Relaxed structures: amorphous SiO2/HfO2 with an oxide layer of 50% Sc and 50% Yb

Each slab has the added oxide between SiO2 below and HfO2 above. Learned potentials melted, quenched and relaxed it. DFT then relaxed only its middle, for up to 12 steps.

A slab (Hf24O108Sc4Si24Yb4), relaxed in r2SCAN:
164
Lattice="10.5 0 0 0 10.5 0 0 0 29" pbc="T T F"
O 3.771 7.743 5.448
O 9.585 5.311 5.551
O 9.933 0.17 5.726
O 9.465 2.635 5.674
O 1.26 6.575 5.725
O 5.697 9.625 5.729
O 1.648 9.165 5.826
O 7.476 1.032 6.089
Si 2.315 7.725 6.144
O 9.752 8.157 6.104
O 6.062 6.858 6.219
Si 5.131 8.196 6.235
Si 10.224 6.617 6.29
Si 9.016 1.282 6.442
O 4.958 1.707 6.425
Si 0.182 9.459 6.442
Si 9.757 3.975 6.48
Si 6.038 0.501 6.551
O 5.662 4.224 6.793
O 0.708 3.971 7.197
Si 4.71 3.021 7.363
O 3.136 3.356 7.391
Si 5.891 5.716 7.393
O 8.655 4.036 7.668
O 2.402 7.455 7.754
O 4.741 8.423 7.806
O 9.818 6.382 7.861
O 0.458 9.829 8.018
O 6.136 0.165 8.111
O 9.345 1.273 8.063
Si 1.774 3.389 8.262
O 4.539 5.926 8.285
O 7.151 5.95 8.382
Si 8.667 5.42 8.502
Si 3.788 7.325 8.561
O 1.317 1.88 8.693
Si 0.189 0.711 8.851
O 5.104 2.772 8.908
O 1.764 4.417 9.522
Si 6.429 10.463 9.678
O 7.574 9.361 10.044
O 8.811 5.191 10.106
O 3.574 7.666 10.091
O 0.215 0.348 10.426
O 6.75 1.401 10.353
Si 5.686 2.66 10.418
O 5.158 9.801 10.384
O 6.467 4.072 10.64
O 6.833 6.804 10.929
Si 1.452 4.956 11.034
Si 7.468 5.249 11.027
O 9.308 7.844 11.049
Si 3.988 8.932 10.998
O 2.804 10.028 11.037
O 0.925 6.501 11.178
Si 7.756 8.2 11.156
O 4.63 2.371 11.59
Si 1.329 10.457 11.562
O 0.467 3.967 11.819
O 2.91 5.075 11.757
Si 0.092 7.609 11.995
O 0.856 9.037 12.201
O 4.463 8.202 12.383
O 1.631 1.236 12.524
O 7.68 5.221 12.635
O 7.389 8.463 12.715
Sc 3.666 1.74 13.177
Sc 6.135 6.742 13.242
Si 3.225 5.319 13.321
Yb 0.396 2.877 13.519
O 4.821 5.311 13.488
O 10.161 7.259 13.537
O 4.254 0.041 13.869
O 8.54 2.431 13.868
O 9.944 0.176 13.991
O 2.73 6.769 13.97
O 2.321 4.111 14.058
Hf 3.92 8.695 14.232
Sc 8.035 4.44 14.426
Si 8.674 1.002 14.579
Yb 8.467 8.406 14.605
O 7.467 10.431 14.847
O 4.375 2.736 14.896
O 9.925 4.46 15.001
O 7.636 6.448 14.999
O 5.451 7.721 15.016
O 2.135 9.11 15.117
O 1.55 1.736 15.191
Yb 1.067 7.206 15.228
Hf 0.715 10.39 15.643
O 6.362 4.463 15.845
Sc 2.502 3.324 15.945
O 10.124 8.681 15.873
O 9.227 1.169 16.137
Si 5.424 3.123 16.062
O 6.381 1.919 16.517
O 1.769 5.446 16.592
Hf 6.531 6.519 16.762
Hf 7.025 0.088 16.887
O 7.467 8.445 16.898
Yb 10.093 4.871 17.081
O 4.283 3.479 17.228
O 0.859 3.032 17.469
O 1.638 7.907 17.533
O 4.732 7.296 17.604
O 0.69 0.086 17.747
O 8.658 3.34 17.794
O 8.318 6.237 17.93
Hf 2.952 6.502 17.947
O 5.479 10.086 17.866
Hf 9.788 1.567 18.047
O 8.394 10.47 18.415
O 6.145 5.125 18.577
Hf 8.348 8.385 18.825
Hf 1.46 9.148 19.095
Hf 4.782 3.671 19.225
O 10.274 4.91 19.234
O 3.026 4.962 19.162
Hf 4.71 8.894 19.18
O 3.146 10.094 19.215
Hf 1.391 3.697 19.332
Hf 7.977 4.426 19.259
O 10.139 8.117 19.609
O 3.121 2.546 19.726
O 6.595 2.853 19.694
O 3.031 7.635 19.674
O 6.613 7.974 19.675
O 10.34 2.252 19.779
O 1.35 3.774 21.327
O 4.856 3.773 21.321
O 8.354 3.774 21.324
O 1.355 9.025 21.337
O 4.857 9.026 21.337
O 8.358 9.028 21.339
O 1.354 1.247 21.525
O 4.855 1.246 21.524
O 8.355 1.247 21.532
O 1.356 6.499 21.525
O 4.856 6.499 21.52
O 8.355 6.502 21.526
Hf 3.105 2.363 21.807
Hf 6.604 2.362 21.809
Hf 10.104 2.365 21.813
Hf 3.106 7.616 21.818
Hf 6.605 7.617 21.817
Hf 10.106 7.617 21.819
Hf 1.355 5.028 22.911
Hf 4.855 5.026 22.906
Hf 8.353 5.026 22.909
Hf 1.355 10.281 22.92
Hf 4.854 10.28 22.921
Hf 8.355 10.279 22.924
O 3.105 0.93 23.342
O 6.601 0.928 23.345
O 10.106 0.93 23.346
O 3.106 3.735 23.277
O 6.603 3.732 23.278
O 10.101 3.734 23.284
O 3.106 6.175 23.339
O 6.603 6.174 23.338
O 10.104 6.175 23.339
O 3.105 8.987 23.291
O 6.606 8.984 23.293
O 10.108 8.987 23.294

A slab (Hf24O108Sc4Si24Yb4), relaxed in r2SCAN:
164
Lattice="10.5 0 0 0 10.5 0 0 0 29" pbc="T T F"
O 0.125 0.099 5.26
O 0.422 7.996 5.317
O 2.744 9.601 5.466
O 8.546 9.056 5.563
O 8.246 1.367 5.684
Si 1.164 9.407 5.725
O 8.871 6.288 5.827
O 7.656 3.997 5.868
Si 9.131 0.048 5.966
Si 9.46 7.758 6.047
O 4.395 0.877 6.416
O 6.388 6.367 6.403
O 4.925 8.612 6.481
Si 7.702 5.45 6.602
Si 7.792 2.586 6.673
Si 3.871 9.848 6.651
O 3.899 6.18 7.124
O 3.931 3.467 7.228
Si 5.206 7.167 7.164
O 6.352 2.299 7.327
O 1.158 9.436 7.337
Si 4.771 2.083 7.459
O 9.299 10.493 7.596
O 9.624 7.905 7.682
O 8.867 2.793 7.885
Si 3.706 4.853 8.059
Si 10.282 9.322 8.143
O 7.91 5.144 8.208
O 3.472 9.816 8.239
O 5.641 7.363 8.729
O 2.251 5.004 8.758
O 4.45 1.598 8.973
Si 8.786 3.986 8.996
O 4.882 4.951 9.22
O 10.248 4.514 9.369
Si 3.89 0.182 9.54
O 0.01 9.414 9.726
Si 1.281 4.274 9.812
O 1.643 2.709 9.923
Si 5.402 6.307 9.977
O 8.018 3.437 10.29
O 5.096 9.982 10.368
O 2.679 0.469 10.577
O 6.824 6.382 10.74
O 9.005 7.641 10.88
Si 10.393 8.454 11.016
O 1.141 7.432 11.086
Si 2.421 1.979 11.164
O 4.369 6.49 11.242
O 6.925 1.205 11.295
O 1.503 4.853 11.29
Si 7.938 2.448 11.559
O 3.796 2.64 11.624
Si 7.593 7.506 11.628
Si 6.054 10.34 11.616
O 6.95 8.998 11.819
O 9.394 1.893 11.955
Si 1.257 6.196 12.153
O 10.297 9.303 12.384
O 1.442 2.004 12.467
O 7.336 3.382 12.756
Si 4.145 6.295 12.864
O 5.259 0.273 12.964
Yb 5.241 2.787 13.033
O 10.402 6.076 12.984
Si 10.495 2.067 13.146
O 2.542 6.377 13.117
O 7.682 6.85 13.113
Sc 8.802 5.053 13.409
O 2.192 9.446 13.519
O 4.659 4.89 13.57
O 4.825 7.548 13.666
Si 0.644 9.639 13.724
O 10.062 3.371 14.009
O 10.478 0.683 14.064
Sc 4.075 9.544 14.168
Yb 6.631 7.49 14.927
O 0.06 8.942 15.085
O 5.097 2.579 15.164
O 3.471 0.478 15.338
O 8.779 5.545 15.271
O 5.465 9.141 15.739
Yb 4.501 4.544 15.922
Yb 9.508 0.164 16.035
Sc 10.075 4.092 16.114
O 6.088 5.883 16.104
Sc 9.82 7.209 16.061
O 8.053 8.912 16.102
Si 4.22 1.584 16.166
O 0.75 5.755 16.214
O 0.014 2.13 16.373
O 3.177 2.635 16.85
O 5.34 1.032 17.303
Hf 6.473 9.524 17.374
O 3.328 5.026 17.587
O 7.957 0.662 17.684
O 8.55 6.828 17.655
O 0.149 0.059 17.776
O 8.363 3.88 17.806
O 5.702 3.955 17.755
O 0.368 7.718 17.833
Hf 1.35 2.017 17.878
O 2.649 0.388 18.037
O 0.718 3.996 18.025
O 6.049 7.645 18.043
O 2.934 7.672 18.03
Hf 6.852 5.765 18.055
Hf 1.609 5.938 18.097
Hf 6.862 2.367 18.28
Hf 1.593 9.211 18.494
O 5.298 9.624 19.132
Hf 4.12 4.158 19.311
Hf 9.348 0.347 19.43
Hf 4.099 0.701 19.425
O 0.022 2.076 19.448
Hf 9.629 4 19.441
Hf 9.4 7.469 19.399
Hf 4.428 7.669 19.375
O 5.348 5.798 19.517
O 5.367 2.294 19.614
O 0.108 5.819 19.57
O 2.792 2.43 19.712
O 8.107 9.206 19.709
O 8.064 2.228 19.869
O 2.783 5.69 19.892
O 8.07 5.719 19.858
O 0.151 9.237 19.886
O 2.957 9.291 19.967
O 3.98 0.52 21.49
O 9.232 0.521 21.501
O 3.98 4.027 21.495
O 9.231 4.024 21.503
O 3.979 7.52 21.492
O 9.232 7.518 21.502
O 1.453 0.52 21.688
O 6.704 0.521 21.691
O 1.45 4.024 21.682
O 6.705 4.022 21.692
O 1.45 7.517 21.688
O 6.704 7.521 21.694
Hf 2.569 2.273 21.97
Hf 7.822 2.271 21.982
Hf 2.57 5.771 21.974
Hf 7.822 5.773 21.985
Hf 2.568 9.269 21.971
Hf 7.82 9.271 21.984
Hf 5.23 0.52 23.076
Hf 10.487 0.519 23.082
Hf 5.234 4.021 23.079
Hf 10.488 4.02 23.083
Hf 5.229 7.521 23.08
Hf 10.485 7.518 23.086
O 3.937 2.272 23.444
O 3.937 9.272 23.445
O 1.135 2.273 23.499
O 6.378 2.271 23.503
O 9.192 2.271 23.456
O 1.134 5.766 23.506
O 3.936 5.78 23.453
O 6.378 5.769 23.507
O 9.189 5.777 23.462
O 1.135 9.268 23.505
O 6.379 9.271 23.508
O 9.193 9.273 23.455

A slab (Hf24O108Sc4Si24Yb4), relaxed in r2SCAN:
164
Lattice="10.5 0 0 0 10.5 0 0 0 29" pbc="T T F"
O 7.008 1.477 5.309
O 7.602 4.289 5.342
O 7.91 9.407 5.394
O 3.692 1.853 5.509
O 3.615 4.779 5.609
O 8.846 6.849 5.567
O 2.352 7.379 5.685
O 5.194 10.15 5.713
O 0.074 8.82 5.917
O 2.514 9.981 6.011
Si 6.789 10.482 5.953
Si 7.038 2.917 6.079
Si 9.007 8.393 6.12
Si 7.943 5.652 6.214
Si 3.836 0.393 6.263
Si 3.943 3.288 6.263
Si 2.973 6.073 6.432
Si 1.629 8.667 6.405
O 6.534 6.389 6.526
O 5.534 3.272 6.619
O 8.116 2.613 7.245
O 1.665 5.462 7.183
O 4.109 6.675 7.438
O 2.869 3.189 7.493
O 8.678 5.124 7.578
O 6.96 10.434 7.574
O 8.649 8.45 7.718
O 0.127 3.354 7.797
O 3.984 0.674 7.868
Si 5.672 6.67 7.858
Si 1.584 4.051 7.961
O 1.655 8.47 8.031
Si 9.042 3.619 8.092
Si 7.398 9.168 8.494
O 6.181 8.06 8.553
O 5.913 5.393 8.826
O 5.329 2.722 9.077
Si 4.35 1.416 9.28
O 1.722 4.248 9.588
Si 1.248 8.499 9.577
O 8.77 3.452 9.664
Si 5.5 4.163 9.784
O 10.293 7.82 9.753
O 7.855 9.665 9.94
O 3.034 2.016 10.031
O 1.444 10.021 10.208
O 5.095 0.468 10.361
O 8.479 5.944 10.351
Si 2.677 3.476 10.636
O 4.111 4.383 10.654
O 2.262 7.883 10.745
Si 8.197 4.426 10.826
O 6.599 4.106 10.957
Si 9.547 7.021 10.953
Si 2.159 9.333 11.562
Si 7.871 9.476 11.566
O 8.624 8.049 11.872
Si 5.082 10.391 11.895
O 0.049 6.377 11.983
O 6.293 9.316 11.998
O 3.609 9.76 12.11
O 2.421 3.412 12.22
O 8.782 4.119 12.256
O 8.649 0.116 12.365
O 1.071 9.5 12.731
Sc 4.413 4.459 12.857
O 5.32 0.976 13.084
O 5.647 5.878 13.075
O 10.304 2.25 13.32
Si 9.36 3.535 13.633
Hf 10.233 0.071 13.674
Yb 10.092 6.988 13.915
Sc 1.516 3.261 14.115
O 3.025 5.111 14.208
O 10.469 4.607 14.27
O 4.669 3.059 14.377
Si 5.093 1.481 14.634
O 8.215 3.343 14.72
Hf 6.167 6.746 14.734
O 1.429 7.305 14.726
O 9.529 9.043 14.7
O 8.21 6.481 14.99
O 0.867 0.859 15.112
Si 2.706 6.492 15.11
O 4.11 7.333 15.105
O 3.921 0.608 15.383
O 6.451 8.616 15.449
O 6.37 1.438 15.631
O 2.357 2.906 15.92
Sc 3.913 4.156 16.046
O 5.949 5.283 16.041
Sc 8.197 4.664 16.159
Yb 8.358 8.525 16.409
Yb 4.581 9.098 16.383
O 2.469 5.685 16.536
Hf 2.089 0.956 16.634
O 2.524 9.458 16.938
O 9.747 4.434 17.532
Hf 6.831 1.406 17.59
O 10.225 7.487 17.599
O 8.207 10.419 17.625
O 7.307 3.616 17.677
O 7.548 6.909 17.672
O 4.702 3.921 17.838
O 4.846 7.287 17.836
O 5.32 0.151 17.867
O 0.482 0.275 17.922
Hf 0.931 5.509 18.022
Hf 6.08 5.563 18.202
Hf 1.13 8.85 18.307
O 2.936 1.64 18.497
O 1.962 4.169 18.888
O 1.978 7.022 18.857
Hf 9.465 0.503 19.309
O 7.904 1.841 19.293
Hf 8.816 3.741 19.323
Hf 3.659 3.462 19.433
Yb 8.867 7.062 19.403
Hf 4.073 0.241 19.479
Hf 3.814 7.483 19.511
O 2.628 9.293 19.596
O 7.531 5.291 19.653
O 10.234 5.488 19.824
O 10.111 9.064 19.821
O 10.295 2.189 19.91
O 4.734 5.548 19.852
O 5.025 1.992 19.976
O 5.113 9.007 19.99
O 3.821 0.293 21.562
O 9.07 0.276 21.562
O 3.821 3.787 21.556
O 9.07 3.777 21.556
O 3.82 7.295 21.559
O 9.07 7.28 21.56
O 1.1 0.286 21.758
O 6.35 0.284 21.755
O 1.1 3.784 21.758
O 6.349 3.784 21.752
O 1.098 7.289 21.759
O 6.349 7.287 21.754
Hf 5.234 2.035 22.041
Hf 10.486 2.034 22.043
Hf 5.238 5.536 22.037
Hf 10.488 5.533 22.043
Hf 5.233 9.037 22.044
Hf 10.484 9.036 22.046
Hf 2.57 0.289 23.149
Hf 7.819 0.279 23.146
Hf 2.575 3.787 23.144
Hf 7.822 3.779 23.142
Hf 2.572 7.29 23.146
Hf 7.821 7.28 23.145
O 3.868 2.042 23.518
O 9.115 2.028 23.515
O 3.871 5.539 23.51
O 9.119 5.524 23.515
O 3.866 9.041 23.519
O 9.115 9.025 23.52
O 1.425 2.039 23.574
O 6.673 2.033 23.569
O 1.43 5.538 23.569
O 6.677 5.533 23.566
O 1.423 9.041 23.575
O 6.672 9.032 23.573

A slab (Hf24O108Sc4Si24Yb4), relaxed in r2SCAN:
164
Lattice="10.5 0 0 0 10.5 0 0 0 29" pbc="T T F"
O 0.666 5.363 5.233
O 9.705 2.914 5.315
O 2.442 7.147 5.602
O 10.183 0.298 5.742
O 4.953 0.424 5.673
O 7.594 1.298 5.753
O 0.193 8.203 5.839
O 2.316 9.972 5.839
Si 10.303 4.247 6.048
Si 9.18 1.547 6.091
O 4.221 5.457 6.081
Si 0.956 6.766 6.056
O 5.508 2.968 6.208
O 6.653 5.391 6.346
O 4.506 8.368 6.301
Si 0.749 9.684 6.305
Si 6.073 1.426 6.355
Si 3.874 9.891 6.376
O 9.153 5.271 6.507
Si 3.725 6.947 6.538
Si 5.353 4.503 6.726
O 0.578 3.699 7.37
Si 7.882 5.614 7.352
O 9.308 1.839 7.69
O 0.909 6.389 7.655
O 6.154 0.969 7.921
O 0.769 9.697 7.938
O 3.804 10.355 7.94
O 7.91 7.113 8.002
O 3.369 6.848 8.135
O 5.13 4.514 8.347
Si 10.492 2.656 8.465
O 7.689 4.542 8.573
O 1.204 1.643 8.843
Si 2.011 6.292 8.841
Si 4.909 0.551 8.89
Si 0.989 0.084 9.259
Si 6.298 4.801 9.443
Si 7.775 7.479 9.595
O 2.068 4.915 9.664
O 4.551 1.84 9.813
O 10.035 3.308 9.844
O 7.865 9.1 9.772
O 1.523 7.432 9.897
O 6.419 6.405 9.999
O 5.285 9.905 9.996
O 2.217 10.004 10.133
O 10.207 10.263 10.186
O 8.337 1.438 10.332
O 8.963 6.824 10.456
Si 8.653 10.335 10.616
O 5.819 3.964 10.747
Si 2.069 8.556 10.882
Si 9.114 2.767 11.06
Si 5.14 2.459 11.204
O 3.63 8.181 11.235
Si 1.883 4.885 11.322
Si 4.851 9.264 11.428
O 8.516 4.402 11.451
O 0.454 5.603 11.652
Si 9.371 5.821 11.675
O 1.622 3.369 11.842
O 3.181 5.572 11.95
O 6.327 1.725 12.003
Yb 5.155 6.298 12.078
O 6.021 8.334 12.073
O 1.214 8.765 12.239
O 8.499 9.909 12.187
O 4.026 2.777 12.292
O 9.282 2.364 12.568
O 4.459 10.309 12.585
Si 2.54 2.644 12.97
O 9.08 6.696 13.046
O 6.537 5.311 13.209
O 2.084 1.15 13.305
Yb 7.404 3.243 13.262
Sc 9.776 8.656 13.331
Yb 6.613 10.385 13.401
Sc 2.451 9.77 13.664
O 2.619 3.493 14.367
O 7.335 1.466 14.494
O 3.706 8.572 14.564
Yb 7.718 6.088 14.801
O 0.748 8.759 14.775
O 8.341 8.976 14.802
O 7.833 4.009 15.204
O 5.344 2.722 15.53
O 6.011 6.838 15.653
O 6.097 9.647 15.785
Hf 3.531 2.889 15.972
O 9.791 6.253 16.148
Hf 4.661 8.095 16.119
Si 7.679 9.607 16.174
Hf 7.181 2.416 16.254
Hf 0.881 7.549 16.33
O 2.898 1.082 16.372
O 2.708 6.829 16.569
O 8.273 0.573 16.671
O 8.129 8.794 17.549
O 8.437 3.516 17.627
O 3.859 4.037 17.62
O 0.982 9.112 17.69
O 3.969 9.244 17.75
O 0.984 4.042 17.856
Hf 9.66 5.122 17.866
Hf 2.477 0.176 18.049
Sc 2.504 5.493 18.237
Sc 9.486 0.005 18.313
O 6.119 2.282 18.254
O 0.643 6.571 18.328
O 0.681 1.139 18.498
O 5.824 7.214 18.631
O 8.496 6.228 18.976
O 3.076 1.692 19.203
Hf 4.544 3.093 19.291
Hf 7.61 7.927 19.322
O 8.536 1.17 19.45
Hf 7.799 2.925 19.449
Hf 1.071 2.856 19.464
O 2.865 6.993 19.524
Hf 1.07 8.098 19.542
Hf 4.459 8.307 19.481
O 9.674 9.017 19.831
O 9.752 3.884 19.871
O 2.545 9.504 19.926
O 2.66 4.141 19.951
O 6.145 4.084 20.036
O 6.157 9.319 20.02
O 0.899 2.883 21.599
O 4.402 2.881 21.595
O 7.901 2.885 21.594
O 0.908 8.134 21.581
O 4.402 8.132 21.592
O 7.901 8.134 21.585
O 0.906 0.163 21.778
O 4.407 0.159 21.791
O 7.904 0.162 21.785
O 0.908 5.408 21.784
O 4.405 5.408 21.784
O 7.905 5.412 21.782
Hf 2.656 4.293 22.078
Hf 6.155 4.294 22.073
Hf 9.654 4.296 22.079
Hf 2.654 9.545 22.07
Hf 6.155 9.546 22.075
Hf 9.655 9.549 22.064
Hf 0.904 1.628 23.179
Hf 4.406 1.631 23.18
Hf 7.905 1.633 23.178
Hf 0.908 6.885 23.167
Hf 4.406 6.879 23.175
Hf 7.906 6.884 23.17
O 6.153 2.925 23.549
O 2.65 8.177 23.545
O 6.158 8.174 23.547
O 9.656 8.18 23.535
O 2.651 0.483 23.599
O 6.158 0.483 23.606
O 9.657 0.485 23.595
O 2.655 2.925 23.554
O 9.648 2.929 23.556
O 2.657 5.735 23.6
O 6.156 5.733 23.598
O 9.657 5.739 23.598

A slab (Hf24O108Sc4Si24Yb4), relaxed in r2SCAN:
164
Lattice="10.5 0 0 0 10.5 0 0 0 29" pbc="T T F"
O 9.567 7.525 5.075
O 6.724 8.22 5.054
O 1.742 6.793 5.531
O 4.538 7.1 5.575
Si 8.147 7.855 5.843
Si 5.357 8.448 5.992
Si 0.199 6.823 6.053
O 7.968 3.675 6.224
O 10.166 5.298 6.303
Si 3.17 6.574 6.303
O 4.016 9.436 6.334
O 6.979 1.038 6.516
O 5.403 3.307 6.504
O 3.407 5.007 6.555
O 8.493 9.266 6.625
O 7.877 6.436 6.688
Si 6.842 2.643 6.852
Si 8.683 5.002 6.909
O 6.141 8.973 7.349
Si 7.304 10.127 7.337
Si 4.506 4.257 7.47
O 0.11 7.643 7.455
O 3.148 7.397 7.708
Si 3.329 9.028 7.782
O 1.824 9.548 8.032
O 5.345 5.358 8.384
O 6.963 2.756 8.461
O 3.683 3.305 8.482
O 8.854 4.557 8.482
Si 0.592 8.653 8.619
O 7.638 0.006 8.863
O 9.391 1.949 9.109
O 4.172 9.455 9.098
O 10.077 9.801 9.102
Si 8.329 3.199 9.223
O 2.922 5.568 9.485
Si 9.036 0.414 9.563
Si 4.545 5.848 9.761
Si 3.194 3.985 9.899
O 0.975 7.683 9.851
O 4.946 7.274 10.366
Si 4.798 8.915 10.498
O 2.005 3.298 10.718
O 4.573 4.48 10.744
O 7.954 3.441 10.782
O 8.799 0.346 11.127
O 6.13 9.515 11.147
O 0.39 5.361 11.254
Si 0.89 6.927 11.279
O 3.65 9.238 11.643
Si 0.956 3.932 11.827
O 10.197 2.903 12.005
O 2.259 6.945 12.09
O 10.291 7.858 12.108
Si 8.614 3.163 12.224
Sc 7.568 10.122 12.371
O 1.341 10.015 12.627
Si 2.931 10.117 12.796
O 3.461 1.158 12.921
O 7.77 1.92 13.017
Si 0.125 9.058 13.141
O 1.695 4.023 13.257
O 8.414 4.393 13.251
O 5.563 6.325 13.337
Yb 3.623 7.334 13.52
O 9.336 9.96 13.502
O 5.408 2.793 13.693
O 7.342 8.451 13.941
Si 4.434 1.559 14.136
O 3.448 9.418 14.168
O 5.828 0.605 14.367
Si 6.421 7.242 14.446
Si 6.932 1.983 14.451
Sc 5.653 4.637 14.501
O 0.432 8.407 14.61
O 2.469 6.405 14.994
Sc 1.898 4.509 15.105
Sc 8.77 4.744 15.119
O 7.196 6.049 15.26
O 5.13 7.741 15.29
O 7.976 1.09 15.44
O 7.036 3.358 15.417
Yb 8.773 9.35 15.477
O 4.025 4.259 15.567
O 3.842 1.538 15.652
O 0.071 5.505 15.754
O 9.774 3.071 15.985
Yb 4.765 9.641 15.99
Hf 1.16 7.331 16.163
Si 9.038 1.734 16.516
O 6.901 9.231 16.709
O 9.907 0.397 16.773
O 2.717 8.608 16.827
O 1.874 3.454 16.997
O 9.991 8.254 16.958
Hf 3.794 3.063 17.165
Yb 0.024 4.261 17.787
O 5.509 2.086 17.886
O 8.342 2.362 17.89
O 1.309 6.019 17.912
O 8.338 5.013 18.135
O 4.989 4.62 18.201
O 4.806 9.966 18.27
O 1.486 0.163 18.356
Hf 10.172 9.534 18.449
Hf 6.775 3.63 18.47
O 8.367 0.001 18.698
Hf 6.89 9.091 18.66
Hf 2.903 9.178 18.694
O 3.289 2.296 19.196
O 6.355 7.237 19.198
O 8.72 8.122 19.235
O 1.105 8.341 19.385
O 10.464 2.615 19.462
O 3.505 7.428 19.455
Hf 5.021 1.111 19.667
Hf 4.858 5.972 19.724
Hf 8.319 6.277 19.711
Hf 1.575 1.443 19.835
Hf 8.724 1.523 19.849
Hf 1.595 6.453 19.792
O 6.822 2.369 20.022
O 10.217 5.492 20.137
O 6.702 4.984 20.245
O 3.228 0 20.325
O 10.261 0.147 20.332
O 3.094 5.098 20.32
O 6.429 10.245 20.305
O 1.433 1.119 21.914
O 4.945 1.12 21.912
O 8.438 1.126 21.912
O 1.442 6.368 21.907
O 4.937 6.371 21.909
O 8.437 6.373 21.906
O 1.439 3.839 22.103
O 4.938 3.841 22.099
O 8.438 3.846 22.107
O 1.436 9.091 22.104
O 4.937 9.093 22.108
O 8.437 9.096 22.103
Hf 3.188 4.957 22.39
Hf 6.687 4.96 22.389
Hf 10.189 4.958 22.389
Hf 3.187 10.205 22.395
Hf 6.687 10.211 22.396
Hf 10.187 10.211 22.395
Hf 1.437 2.372 23.497
Hf 4.939 2.374 23.494
Hf 8.438 2.373 23.498
Hf 1.436 7.619 23.492
Hf 4.936 7.62 23.495
Hf 8.436 7.623 23.491
O 3.19 1.077 23.864
O 6.692 1.079 23.872
O 10.185 1.078 23.872
O 3.188 3.519 23.92
O 6.685 3.522 23.918
O 10.189 3.521 23.921
O 3.188 6.324 23.865
O 6.686 6.328 23.864
O 10.19 6.327 23.861
O 3.184 8.767 23.923
O 6.688 8.769 23.921
O 10.185 8.768 23.92

A slab (Hf24O108Sc4Si24Yb4), relaxed in r2SCAN:
164
Lattice="10.5 0 0 0 10.5 0 0 0 29" pbc="T T F"
O 8.241 4.316 5.165
O 5.349 4.508 5.297
O 0.232 5.026 5.284
O 10.277 2.437 5.686
O 2.716 5.594 5.698
O 0.695 7.567 5.754
Si 9.689 3.949 5.87
O 0.072 10.287 5.933
Si 6.854 4.629 5.979
O 8.18 1.117 6.127
Si 1.188 6.043 6.101
O 2.595 9.152 6.113
Si 3.985 4.705 6.223
O 5.634 1.477 6.346
Si 0.996 9.025 6.421
Si 9.772 1.103 6.484
O 3.477 3.138 6.461
O 6.851 6.189 6.489
O 5.046 8.304 6.926
Si 7.044 1.832 7.041
O 6.988 3.467 7.131
Si 4.295 1.884 7.159
Si 3.743 9.258 7.262
Si 5.669 6.847 7.429
O 3.729 0.395 7.476
O 9.613 4.097 7.497
O 4.532 5.652 7.473
O 0.929 5.877 7.713
O 0.747 9.041 8.032
O 9.845 1.242 8.136
O 7.288 1.22 8.537
O 4.702 2.615 8.543
Si 10.188 5.199 8.536
O 3.22 8.6 8.655
O 8.946 6.193 8.82
O 6.398 7.083 8.854
Si 1.748 9.07 9.315
Si 8.717 1.216 9.366
Si 7.547 6.301 9.666
O 1.608 0.117 9.859
O 0.519 4.64 9.877
Si 4.218 2.714 10.032
O 3.142 3.921 10.062
O 7.107 4.848 10.222
O 8.664 2.622 10.274
O 8.958 10.446 10.313
O 1.104 8.138 10.441
O 3.61 1.376 10.674
O 5.617 2.841 10.809
Si 1.727 4.076 10.856
O 7.65 7.361 10.911
Yb 9.637 8.551 10.977
Si 2.096 1.017 11.127
Si 8.013 3.809 11.164
O 1.36 2.513 11.313
O 9.091 4.865 11.748
O 2.226 5.081 12.108
O 4.487 8.254 12.095
Si 5.908 2.29 12.283
O 2.096 0.072 12.435
Hf 6.146 7.306 12.355
O 6.334 0.744 12.461
O 7.24 3.235 12.536
O 9.735 7.353 12.644
Si 9.135 5.932 13.012
O 4.525 2.526 13.094
O 4.929 5.688 13.078
Sc 3.114 9.072 13.229
Si 3.268 5.517 13.317
O 6.838 8.79 13.415
O 7.536 6.106 13.514
Si 6.282 10.267 13.769
O 10.038 5.087 14.057
O 2.928 6.912 14.139
O 4.717 10.16 14.263
O 3.151 4.31 14.43
Si 4.038 2.954 14.59
O 7.261 0.416 14.901
Sc 6.293 5.143 14.896
O 5.516 3.29 15.223
O 10.243 8.71 15.328
O 2.394 9.296 15.329
O 3.211 1.836 15.381
Hf 9.823 3.882 15.531
O 7.923 4.277 15.774
O 9.511 1.911 15.883
Yb 9.043 10.258 15.906
Hf 3.878 0.11 16.137
Hf 3.46 7.136 16.204
Si 1.036 8.915 16.248
Yb 7.12 2.271 16.254
O 5.032 5.839 16.291
O 4.639 8.655 16.526
O 0.626 4.539 16.782
O 5.479 1.032 16.859
O 1.607 7.579 17
O 0.653 10.256 17.144
O 8.482 0.366 17.898
O 6.591 3.091 18.147
Yb 10.286 1.543 18.174
O 9.141 6.676 18.196
O 3.538 10.486 18.204
O 9.288 3.461 18.288
O 3.705 6.819 18.286
O 4.031 3.367 18.426
Hf 10.32 5.191 18.47
Sc 5.219 5.255 18.556
Sc 5.01 8.622 18.551
O 6.33 7.202 18.748
Hf 5.261 1.612 18.806
O 6.088 10.154 19.139
O 1.522 1.749 19.424
O 1.516 5.192 19.546
Hf 7.895 0.005 19.84
Hf 7.856 3.376 19.8
Hf 7.96 6.809 19.774
O 1.426 8.695 19.782
Hf 2.73 3.448 19.856
O 6.755 5.038 19.872
Hf 2.522 7.038 19.886
Hf 2.44 10.397 19.861
O 9.264 1.568 20.215
O 6.703 1.752 20.235
O 9.259 5.116 20.319
O 3.937 5.175 20.331
O 3.9 8.643 20.31
O 8.711 8.679 20.264
O 3.877 1.62 20.359
O 2.76 3.403 21.945
O 8.01 3.397 21.946
O 2.759 6.898 21.945
O 8.009 6.901 21.945
O 2.758 10.397 21.944
O 8.008 10.399 21.946
O 0.04 3.398 22.141
O 5.288 3.398 22.143
O 0.037 6.894 22.142
O 5.288 6.9 22.14
O 0.035 10.397 22.142
O 5.289 10.399 22.142
Hf 4.176 1.648 22.426
Hf 9.424 1.648 22.428
Hf 4.174 5.149 22.428
Hf 9.424 5.146 22.429
Hf 4.174 8.649 22.427
Hf 9.423 8.645 22.427
Hf 1.512 3.397 23.532
Hf 6.762 3.398 23.532
Hf 1.511 6.895 23.532
Hf 6.76 6.898 23.531
Hf 1.51 10.396 23.529
Hf 6.762 10.398 23.533
O 2.808 1.649 23.897
O 8.059 1.651 23.903
O 8.056 5.149 23.9
O 2.808 5.151 23.904
O 2.809 8.648 23.902
O 8.059 8.648 23.904
O 0.367 1.648 23.955
O 5.616 1.648 23.957
O 0.365 5.146 23.958
O 5.615 5.15 23.956
O 0.367 8.646 23.952
O 5.617 8.65 23.954
